Relaxed structures: amorphous Al39Zr39Ga17Ti5 oxide

A learned potential made each cell by melting and quenching, and DFT then relaxed it at 0 K.

A cell of the glass, with its volume free (Al14Ga6O62Ti2Zr14), relaxed in r2SCAN+rVV10:
98
Lattice="10.5559 0 0 0 10.5559 0 0 0 10.5559" pbc="T T T"
Zr 4.142 7.05 0.082
O 2.436 5.709 0.212
O 8.939 2.66 0.458
O 10.002 10.378 0.481
O 10.45 5.011 0.669
O 5.722 8.538 0.8
O 2.583 3.309 1.056
O 3.142 8.38 1.147
O 1.926 0.6 1.276
O 7.544 6.439 1.324
O 6.138 2.704 1.5
O 0.652 7.165 1.593
O 4.957 5.779 1.656
Ti 6.61 4.635 1.796
Al 9.433 3.022 2.093
Al 2.045 2.045 2.179
Zr 1.691 4.931 2.185
O 8.821 8.364 2.17
Ga 6.86 1.376 2.445
O 0.572 3.013 2.519
O 8.418 4.408 2.538
Zr 6.728 8.058 2.491
Zr 9.465 10.188 2.519
Zr 9.396 6.358 2.639
Zr 2.023 8.363 2.707
O 8.709 1.541 2.819
O 7.036 10.11 2.827
O 2.732 6.579 3.281
O 3.161 4.177 3.391
O 0.76 10.101 3.39
Al 4.335 5.676 3.464
O 5.942 4.605 3.601
O 0.302 5.394 3.683
O 2.571 1.699 3.85
O 5.391 7.309 3.828
O 7.904 6.792 3.995
O 6.144 1.677 4.12
O 0.395 7.842 4.322
O 3.16 9.364 4.331
Al 2.067 0.192 4.493
O 8.986 9.836 4.633
Ga 5.8 3.298 4.901
Ga 2.627 3.314 4.975
Zr 7.212 0.178 5.089
Al 0.972 6.397 5.163
O 4.532 5.452 5.295
Al 10.493 9.272 5.292
Zr 6.468 6.255 5.357
O 5.825 9.537 5.676
O 4.256 2.851 5.798
O 2.012 5.041 5.799
Al 4.186 8.876 5.755
O 1.042 0.046 5.919
O 7.005 4.206 6.073
O 7.879 1.541 6.235
O 1.259 2.789 6.162
O 2.297 7.416 6.252
O 10.289 5.914 6.446
Al 3.458 6.039 6.584
O 4.846 7.4 6.672
Al 0.623 4.39 6.891
O 7.396 7.207 6.941
O 10.415 8.631 6.93
Al 8.07 3.057 6.984
O 3.43 9.841 7.08
O 9.793 3.305 7.385
Zr 0.731 1.374 7.58
Ga 4.355 3.197 7.616
Zr 9.318 7.24 7.836
O 5.516 1.661 7.914
O 3.588 4.872 7.915
Al 6.047 7.941 7.912
Zr 1.823 8.584 7.955
O 2.891 1.992 8.175
O 9.612 0.638 8.312
Ti 4.205 0.473 8.375
O 5.584 9.485 8.594
O 7.72 3.081 8.687
O 0.958 4.635 8.676
O 1.587 10.387 8.94
O 3.202 7.66 8.988
O 8.84 5.661 9.113
O 8.226 8.512 9.111
O 0.451 7.466 9.152
O 5.828 6.82 9.284
Zr 9.637 3.715 9.541
O 4.577 3.387 9.598
Ga 8.76 10.22 9.595
O 0.798 2.258 9.673
Zr 2.542 3.693 9.658
Zr 6.308 2.445 9.954
Ga 7.34 6.157 10.027
O 4.612 0.62 10.18
Al 5.84 9.901 10.279
O 7.224 0.432 10.438
Al 0.957 0.586 10.428
O 6.755 4.458 10.533
Al 0.784 6.403 10.477

A cell of the glass, with its volume free (Al14Ga6O62Ti2Zr14), relaxed in r2SCAN+rVV10:
98
Lattice="10.6216 0 0 0 10.6216 0 0 0 10.6216" pbc="T T T"
O 5.949 10.005 0.011
Al 9.585 4.015 0.098
O 2.939 9.074 0.075
Ga 2.044 4.58 0.18
O 8.837 5.654 0.196
O 8.427 0.199 0.297
O 5.924 6.602 0.269
O 0.643 0.436 0.645
O 8.249 2.875 0.727
O 4.996 2.783 0.805
Al 9.596 1.384 0.879
O 1.927 6.374 0.972
Zr 7.391 9.271 1.233
Zr 10.415 6.546 1.486
Ga 6.686 3.011 1.658
O 10.425 4.406 1.684
Zr 2.284 10.171 1.784
O 2.548 4.102 1.966
O 3.11 1.238 2.123
Al 3.748 2.827 2.138
O 6.588 4.782 2.099
O 0.805 8.46 2.056
Ti 5.786 6.333 2.216
O 8.96 7.525 2.406
O 6.44 8.142 2.581
O 9.725 1.588 2.66
O 8.587 9.958 2.84
O 4.142 6.119 2.927
Al 2.448 5.543 2.987
O 6.698 1.77 3.093
Ga 10.283 3.311 3.131
O 3.407 9.223 3.105
Ti 10.302 9.221 3.186
O 0.804 6.112 3.432
O 4.616 3.295 3.599
O 1.014 10.474 3.609
Zr 8.216 0.985 4.224
O 6.45 6.218 4.191
Zr 7.809 7.804 4.23
O 1.057 2.846 4.309
O 8.861 3.262 4.346
Al 5.549 2.105 4.585
O 2.808 4.969 4.715
O 9.9 8.336 4.704
Al 0.756 1.153 4.757
O 4.633 0.665 4.943
Zr 4.863 5.119 4.882
O 7.25 9.697 4.911
Zr 3.324 9.87 4.936
Ga 0.466 6.853 5.148
O 1.857 8.099 5.512
O 9.876 0.775 5.645
O 9.429 5.973 5.587
O 7.019 1.615 5.69
O 4.585 8.389 5.73
O 2.065 0.85 5.831
O 5.532 3.504 5.845
Ga 9.388 4.112 5.85
Zr 1.943 3.706 6.129
O 7.418 7.546 6.267
Ga 6.228 9.008 6.312
O 0.134 3.34 6.786
O 1.351 5.719 6.751
O 4.339 5.858 6.841
Zr 3.056 7.501 7.003
O 8.075 4.451 7.118
Al 8.257 6.284 7.149
Zr 6.831 2.836 7.349
O 3.172 9.747 7.431
Al 9.897 0.742 7.457
O 3.047 2.66 7.485
Al 2.508 0.837 7.561
O 8.454 1.635 8.009
O 6.187 9.64 8.009
O 9.679 6.925 8.104
O 0.846 0.916 8.274
O 9.263 9.858 8.269
Al 0.586 6.016 8.359
O 5.64 3.97 8.552
O 7.089 6.301 8.552
O 1.874 7.186 8.731
O 4.355 7.768 8.686
O 5.917 1.529 8.774
Zr 5.077 5.888 8.88
Zr 7.434 0.192 9.107
Al 9.575 8.377 9.159
O 3.288 0.815 9.273
Zr 4.387 9.698 9.259
Zr 4.209 2.752 9.462
O 0.448 4.935 9.746
O 3.612 4.862 9.786
Al 1.137 1.533 9.947
O 10.276 2.457 10.224
Al 7.541 6.579 10.194
O 8.1 8.27 10.192
O 2.302 2.787 10.313
Al 1.867 7.726 10.415
O 0.096 7.902 10.387

A cell of the glass, with its volume free (Al14Ga6O62Ti2Zr14), relaxed in r2SCAN+rVV10:
98
Lattice="10.3658 0 0 0 10.3658 0 0 0 10.3658" pbc="T T T"
O 7.356 9.917 0.044
Ga 7.275 2.594 0.162
O 8.64 7.504 0.235
O 0.127 10.117 0.222
Al 5.326 6.186 0.371
Zr 1.771 6.473 0.524
Al 7.17 8.345 0.908
Ga 8.94 0.101 1.129
Zr 1.328 3.291 1.102
Al 1.383 9.368 1.146
Zr 8.704 5.58 1.246
Zr 4.445 0.988 1.365
O 9.742 3.784 1.448
O 6.285 1.878 1.519
O 6.801 6.641 1.532
O 3.319 2.633 1.716
O 5.035 5.072 1.829
O 0.145 6.435 1.81
O 2.241 4.91 2.005
O 2.658 10.243 2.073
O 2.472 7.47 2.381
O 7.93 9.262 2.376
O 0.296 9.325 2.635
O 5.264 9.916 2.612
O 8.65 1.33 2.673
O 0.767 2.244 2.78
O 7.798 4.646 2.819
Zr 3.94 4.063 3.075
Al 1.353 6.046 3.24
Al 6.48 5.965 3.211
Zr 9.215 3.264 3.448
Zr 3.753 8.676 3.432
Zr 6.908 0.699 3.512
Zr 1.08 0.519 3.638
O 5.071 1.908 3.733
O 5.071 7.184 3.696
O 0.279 4.712 3.902
O 7.899 6.936 3.898
Zr 9.104 8.396 4.037
O 0.622 7.291 4.313
O 5.602 4.799 4.416
O 2.736 5.36 4.452
O 2.866 2.74 4.736
O 2.679 0.067 4.763
O 7.55 2.642 4.837
O 10.099 10.277 4.95
O 7.519 9.704 5.006
Ti 4.113 1.45 5.218
O 3.054 7.956 5.292
O 10.147 2.704 5.359
O 4.913 9.939 5.428
Zr 1.387 3.958 5.516
Zr 4.471 6.411 5.628
Al 6.175 3.695 5.757
Ti 0.965 7.243 6.072
O 9.683 8.027 6.222
Al 6.314 9.16 6.204
O 5.397 2.187 6.357
O 5.914 7.481 6.383
Ga 3.263 9.513 6.481
Ga 8.696 2.785 6.586
O 0.469 5.538 6.593
O 4.829 4.699 6.714
Zr 10.059 10.027 6.917
O 7.393 4.105 6.99
O 3.436 0.945 7.24
O 1.514 8.889 7.155
O 8.621 1.105 7.399
O 2.138 3.66 7.419
O 2.824 6.454 7.424
O 0.89 1.111 7.705
O 6.262 9.87 7.884
O 9.74 3.51 8.096
O 3.853 8.708 8.102
Ga 5.047 1.567 8.191
Al 2.373 2.069 8.23
Al 0.074 5.165 8.338
Zr 3.772 4.824 8.394
O 8.794 6.022 8.439
O 8.868 9.212 8.376
Al 7.367 4.973 8.54
Al 2.309 7.921 8.498
Al 7.69 0.298 8.795
O 6.674 1.881 8.926
O 0.658 7.051 8.882
Ga 10.187 1.953 9.02
O 3.918 2.854 8.973
Al 9.296 7.637 9.002
O 5.761 5.447 9.117
Al 5.138 9.186 9.162
O 4.54 0.343 9.853
O 1.516 2.134 9.851
O 1.006 4.798 9.889
O 3.587 5.998 10.132
O 8.808 1.565 10.154
O 7.764 4.324 10.18
O 2.211 8.404 10.26
O 5.57 7.993 10.364

A cell of the glass, with its volume free (Al15Ga7O65TiZr15), relaxed in r2SCAN+rVV10:
103
Lattice="10.5026 0 0 0 10.5026 0 0 0 10.5026" pbc="T T T"
O 7.935 10.151 0.116
Zr 9.847 0.361 0.424
O 3.664 7.175 0.399
O 5.673 8.667 0.444
Zr 4.745 2.542 0.63
Ga 5.554 6.806 0.562
Al 2.059 5.118 0.781
Ga 9.118 6.562 0.852
O 1.268 0.795 1.183
Al 6.647 9.878 1.225
O 0.753 3.848 1.269
O 3.551 4.32 1.392
O 5.657 0.762 1.59
O 3.406 9.489 1.577
O 8.918 4.998 1.929
O 1.678 6.415 1.988
O 6.541 6.407 2.114
O 9.712 7.802 2.059
O 3.441 1.828 2.169
O 5.796 3.436 2.156
Ga 2.985 7.754 2.181
O 9.142 0.065 2.468
Al 4.221 0.246 2.47
Al 1.693 1.687 2.65
O 7.088 8.941 2.723
Zr 10.326 4.022 3.149
Al 8.817 8.953 3.056
Zr 7.045 4.6 3.213
O 0.008 1.932 3.268
Zr 3.892 3.903 3.398
Ga 0.481 7.235 3.37
O 4.347 7.502 3.427
Al 6.081 7.642 3.361
Al 8.772 1.36 3.686
O 8.508 3.165 3.717
O 1.885 3.317 3.827
O 1.86 8.376 3.764
O 2.072 0.631 4.075
O 7.076 0.938 4.066
O 5.335 5.214 4.099
O 4.606 10.247 4.093
O 0.372 5.666 4.312
O 9.483 8.219 4.515
O 4.428 2.423 4.686
O 3.015 5.36 4.662
O 8.122 5.601 4.787
Ti 5.647 1.156 5.069
Al 4.386 6.442 5.057
O 6.297 7.511 5.129
Zr 2.904 9.475 5.123
O 6.646 3.459 5.329
Al 1.525 4.681 5.306
O 9.355 0.949 5.372
Zr 0.839 1.498 5.404
O 0.01 3.523 5.437
Zr 8.504 3.925 6.029
Zr 8.456 7.26 6.007
O 3.811 7.882 6.035
O 7.675 9.253 6.388
O 1.416 10.08 6.408
O 4.521 10.419 6.571
Al 8.239 0.435 6.679
O 6.658 1.302 6.743
Ga 5.48 4.001 6.689
O 4.72 5.694 6.776
Zr 5.652 8.599 6.926
O 1.874 4.924 7.05
O 9.329 5.522 7.04
O 1.494 2.19 7.175
O 8.769 2.474 7.625
O 4.266 2.917 7.59
O 9.788 7.835 7.727
O 7.02 4.3 7.765
O 7.126 7.197 7.754
O 9.297 10.484 8.025
O 1.797 7.395 8.146
Zr 5.185 1.021 8.247
Ga 10.429 2.095 8.335
Ga 2.474 3.44 8.322
Zr 0.42 5.901 8.282
Zr 0.803 9.274 8.311
Zr 3.648 6.423 8.404
O 6.406 9.881 8.473
O 4.471 8.213 8.616
Al 7.202 5.763 8.927
Zr 8.194 8.87 8.918
O 0.379 3.784 8.96
Al 7.763 3.033 9.075
O 0.775 0.787 9.27
O 2.493 5.12 9.5
O 6.218 2.324 9.611
O 5.524 5.715 9.58
O 2.326 9.479 9.643
O 8.29 4.561 9.814
O 2.933 2.45 9.891
O 4.212 0.401 9.953
O 10.083 9.059 10.013
O 7.88 7.104 10.121
Al 2.336 0.734 10.192
O 9.172 2.276 10.292
O 0.01 5.859 10.318
Al 3.972 8.998 10.291
Al 9.921 4.025 10.501

A cell of the glass, with its volume free (Al14Ga6O62Ti2Zr14), relaxed in r2SCAN+rVV10:
98
Lattice="10.4537 0 0 0 10.4537 0 0 0 10.4537" pbc="T T T"
O 1.617 8.31 0.187
O 7.049 9.718 0.223
O 4.369 8.781 0.348
Zr 5.292 0.235 0.534
Al 2.814 2.46 0.61
Al 0.29 3.977 0.623
Al 5.083 7.178 0.624
O 6.863 7.121 0.7
O 3.68 3.956 0.973
Zr 8.714 0.175 1.198
O 1.152 2.567 1.223
Zr 8.307 5.662 1.203
O 3.346 0.948 1.277
O 7.046 3.96 1.35
O 10.318 6.953 1.546
O 0.245 10.273 1.672
Al 0.836 8.58 1.845
O 8.771 2.061 2.14
O 4.715 6.294 2.092
O 6.478 0.768 2.155
O 9.993 4.498 2.226
Zr 1.715 0.946 2.711
O 8.369 9.311 2.707
Ga 6.997 2.493 2.828
O 2.311 9.365 2.756
Zr 3.935 4.38 2.994
O 7.544 6.148 3.005
O 2.351 5.527 3.309
Al 5.904 6.681 3.288
O 2.852 2.569 3.376
Al 9.727 3.052 3.382
Zr 0.465 5.946 3.539
O 5.32 2.878 3.584
O 0.523 8.023 3.647
O 0.062 1.555 3.982
Zr 7.066 9.954 3.958
O 8.129 3.624 4.089
O 5.78 8.198 4.067
O 5.693 5.348 4.421
O 7.491 1.308 4.55
Ti 1.855 9.008 4.545
O 4.947 0.032 4.582
O 0.351 4.054 4.605
Al 7.687 5.277 4.605
O 2.214 0.445 4.779
O 9.168 6.239 4.773
Zr 4.084 1.815 4.955
Al 4.687 8.875 5.272
O 3.461 3.919 5.504
O 3.125 8.104 5.472
Al 7.581 2.712 5.653
O 8.052 9.121 5.713
O 1.049 6.443 5.808
Zr 0.195 0.932 5.927
O 0.54 9.346 5.852
Zr 9.633 7.668 6.063
O 5.864 2.526 6.23
Zr 1.404 4.258 6.298
O 7.421 4.562 6.263
Zr 5.194 4.615 6.39
O 9.05 2.181 6.49
O 1.424 2.134 6.948
O 5.27 9.008 6.864
O 3.875 1.416 7.033
O 5.124 6.404 6.968
Ga 2.148 7.23 7.178
Ga 7.021 9.362 7.24
O 8.464 6.821 7.289
O 10.355 4.512 7.598
O 9.684 0.024 7.691
O 2.554 5.433 7.69
O 6.881 0.659 7.823
Ti 5.391 1.862 8.124
Al 5.027 7.657 8.139
Ga 8.547 1.473 8.175
Zr 8.622 5.014 8.164
O 0.52 7.795 8.174
Al 2.579 1.31 8.259
O 4.794 3.751 8.282
O 3.29 8.158 8.315
O 7.5 3.246 8.48
O 6.703 8.162 8.644
Al 0.13 9.476 8.829
O 1.66 10.365 8.926
O 4.095 0.382 9.202
O 2.597 2.721 9.348
Zr 3.389 4.759 9.414
O 4.641 6.353 9.609
Al 2.951 9.251 9.688
O 8.895 6.588 9.797
O 8.777 1.496 10.001
O 5.876 1.958 10.043
Al 7.811 8.193 10.014
Ga 0.413 6.896 10.07
O 9.387 9.115 10.073
O 9.184 4.19 10.247
Ga 7.566 2.905 10.349
O 1.328 5.217 10.266

A cell of the glass, with its volume free (Al14Ga6O62Ti2Zr14), relaxed in r2SCAN+rVV10:
98
Lattice="10.6519 0 0 0 10.6519 0 0 0 10.6519" pbc="T T T"
Al 4.244 8.057 0.028
O 2.151 0.714 0.246
Zr 1.186 2.564 0.163
Al 3.667 1.63 0.399
O 6.626 4.55 0.556
O 7.673 8.667 0.628
O 10.473 8.757 0.721
Ga 1.389 9.771 0.677
Al 5.614 5.915 0.937
Al 0.122 5.743 1.113
O 3.956 6.475 1.144
O 3.056 8.797 1.213
Zr 6.445 10.537 1.331
O 0.98 4.248 1.391
Al 9.421 1.501 1.537
Al 9.042 8.987 1.673
O 4.299 0.436 1.818
O 3.014 2.671 1.755
O 8.512 2.906 1.886
O 9.227 5.664 1.912
O 8.62 0.018 1.981
O 0.396 1.823 2.139
O 6.488 6.368 2.34
O 0.791 6.782 2.411
Zr 7.63 4.458 2.571
Zr 2.72 7.155 2.597
O 6.016 9.13 2.65
O 1.383 9.963 2.635
Al 3.22 10.059 2.704
O 6.411 1.314 2.867
Zr 4.485 2.13 3.132
O 5.614 3.933 3.117
O 8.751 8.016 3.125
Al 6.954 7.771 3.229
Zr 1.263 3.215 3.327
Al 9.761 6.477 3.51
O 3.284 8.705 3.823
O 3.069 0.758 4.081
O 0.219 4.737 4.089
O 3.77 6.333 4.119
O 3.107 3.548 4.199
O 8.222 5.64 4.321
Ga 4.536 4.724 4.412
Zr 1.106 -0.001 4.525
Al 6.914 1.389 4.558
O 0.295 1.767 4.834
O 6.301 7.558 4.901
O 8.271 2.35 4.986
O 0.007 7.141 4.994
O 5.265 1.857 5.072
Ga 4.417 7.971 5.107
O 7.608 10.585 5.335
O 10.136 10.005 5.547
Al 9.315 1.127 5.733
Ga 0.359 5.447 5.783
O 5.077 9.653 5.775
O 5.628 4.804 5.889
Zr 7.498 6.019 6.23
Al 10.067 8.339 6.18
Ti 6.823 9.185 6.182
O 2.179 10.065 6.155
Zr 3.822 0.866 6.254
O 8.374 7.942 6.337
O 3.562 7.431 6.688
O 9.355 5.314 6.787
O 2.703 2.273 6.902
O 1.36 4.923 7.195
Al 5.436 3.683 7.312
O 9.284 1.173 7.51
O 6.244 7.347 7.474
O 5.45 1.964 7.583
O 0.461 7.907 7.56
Zr 2.441 8.889 7.811
O 6.852 9.798 7.926
O 3.966 4.472 7.985
Al 2.42 3.496 8.133
O 6.617 4.761 8.084
Zr 4.62 6.395 8.121
O 3.859 10.411 8.112
Zr 10.314 5.058 8.602
Zr 5.612 0.489 8.938
O 0.839 3.466 9.031
O 9.183 9.25 8.985
Ti 9.098 0.479 9.13
O 8.407 6.556 9.217
O 3.388 7.59 9.208
Zr 7.299 8.254 9.36
Ga 10.599 8.136 9.488
O 1.399 9.331 9.476
O 9.089 3.901 9.592
Ga 7.573 4.869 9.674
O 3.006 2.743 9.776
O 7.511 0.514 9.992
O 0.335 6.354 10.106
O 5.674 6.853 10.056
O 5.384 9.405 10.305
O 10.101 1.273 10.495
O 5.357 1.504 10.623
